Relaxed surfaces of CsK2ScV2O8 (P-3m1)

Miller indices refer to the conventional cell with roughly a = 5.8 Å, c = 7.8 Å. A slab's termination, or an adsorbate's site, needn't be the most stable one. Unless it was free, the lattice is the bulk crystal's, which may come from another functional.

A (0001) slab (4 Cs, 8 K, 32 O, 4 Sc and 8 V atoms), relaxed in r2SCAN:
56
Lattice="5.8002 0 0 0 10.0462 0 0 0 31.8115" pbc="T T F"
Cs 0 10.024 8.259
O 2.9 1.34 8.625
O 0 7.028 8.603
V 0 6.78 10.223
V 2.9 1.616 10.257
K 0 3.443 10.561
O 2.9 3.292 10.687
K 2.9 8.326 10.695
O 1.404 5.92 10.769
O 4.396 5.92 10.769
O 1.481 0.869 10.914
O 4.319 0.869 10.914
O 0 8.36 10.945
Sc 2.9 5.021 11.901
Sc 0 0.013 12.153
O 1.407 4.14 13.154
O 4.393 4.14 13.154
O 2.9 6.754 13.195
O 1.497 9.19 13.348
O 4.304 9.19 13.348
O 0 1.715 13.368
K 2.9 1.669 13.632
K 0 6.696 13.557
V 0 3.383 13.822
V 2.9 8.337 13.903
O 0 3.516 15.473
O 2.9 8.238 15.55
Cs 2.9 5.034 15.828
Cs 0 10.035 15.984
O 2.9 1.507 16.339
O 0 6.831 16.262
V 0 6.732 17.909
V 2.9 1.64 17.989
K 0 3.354 18.179
K 2.9 8.373 18.255
O 2.9 3.308 18.444
O 1.403 5.879 18.463
O 4.397 5.879 18.463
O 0 8.315 18.616
O 1.493 0.883 18.657
O 4.307 0.883 18.657
Sc 2.9 5.01 19.658
Sc 0 0.002 19.91
O 1.419 4.154 20.897
O 4.381 4.154 20.897
O 2.9 6.709 20.866
O 1.496 9.149 21.042
O 4.305 9.149 21.042
O 0 1.731 21.125
K 0 6.743 21.116
K 2.9 1.58 21.25
V 0 3.407 21.555
V 2.9 8.289 21.588
O 0 3.683 23.187
O 2.9 8.042 23.209
Cs 2.9 5.045 23.553

A (0001) slab (2 Cs, 4 K, 16 O, 2 Sc and 4 V atoms), relaxed in r2SCAN with the first 13 atoms held:
28
Lattice="5.8002 0 0 -2.9001 5.0231 0 0 0 31.4152" pbc="T T F"
O 0 1.721 13.265
O -1.409 4.162 13.265
O 1.409 4.162 13.265
K 2.9 1.674 13.593
V 0 3.349 13.856
O 0 3.349 15.509
Cs 0 0 15.906
O 2.9 1.674 16.302
V 2.9 1.674 17.955
K 0 3.349 18.218
O 1.491 0.861 18.547
O 4.309 0.861 18.547
O 2.9 3.302 18.547
Cs 0 0 8.308
O 2.9 1.674 8.512
V 2.9 1.674 10.194
O 1.481 0.855 10.769
O 4.319 0.855 10.769
K 0 3.349 10.831
O 2.9 3.313 10.769
Sc 0 0 12.136
Sc 0 0 19.872
O 0 1.719 20.963
O -1.411 4.163 20.963
O 1.411 4.163 20.963
V 0 3.349 21.553
K 2.9 1.674 21.984
O 0 3.349 23.179

A (01-12) slab (4 Cs, 8 K, 32 O, 4 Sc and 8 V atoms), relaxed in r2SCAN:
56
Lattice="5.8002 0 0 0 12.6672 0 0 0 29.0098" pbc="T T F"
O 2.9 5.96 8.469
O 2.9 11.503 8.961
K 0 11.492 9.065
O 1.454 3.812 9.565
O 4.346 3.812 9.565
V 2.9 4.771 9.588
Cs 2.9 8.677 9.952
O 1.431 0.936 10.137
O 4.369 0.936 10.137
Sc 0 2.444 10.058
V 2.9 12.628 10.203
K 0 5.813 10.81
O 2.9 5.601 11.138
O 0 9.517 11.074
O 2.9 11.778 11.646
O 0 2.949 12.012
K 2.9 2.719 12.097
V 0 8.693 12.53
O 1.411 7.701 12.608
O 4.389 7.701 12.608
Cs 0 12.661 12.85
Sc 2.9 6.262 13.069
V 0 3.852 13.509
O 1.4 4.862 13.557
O 4.401 4.862 13.557
K 2.9 9.985 13.7
O 0 9.761 13.883
O 2.9 1.175 14.232
O 0 2.809 14.778
O 2.9 6.89 15.127
K 0 6.666 15.309
V 2.9 0.131 15.5
O 1.5 11.789 15.453
O 4.3 11.789 15.453
Sc 0 10.389 15.941
Cs 2.9 3.99 16.16
O 1.489 8.95 16.402
O 4.311 8.95 16.402
V 2.9 7.958 16.48
K 0 1.265 16.913
O 2.9 1.035 16.997
O 0 4.873 17.363
O 2.9 7.134 17.936
O 0 11.05 17.872
K 2.9 10.838 18.2
V 0 4.023 18.807
O 1.469 3.047 18.873
O 4.331 3.047 18.873
Sc 2.9 1.539 18.952
Cs 0 7.973 19.058
O 1.446 0.172 19.445
O 4.354 0.172 19.445
V 0 11.88 19.422
K 2.9 5.159 19.945
O 0 5.148 20.049
O 0 10.691 20.541
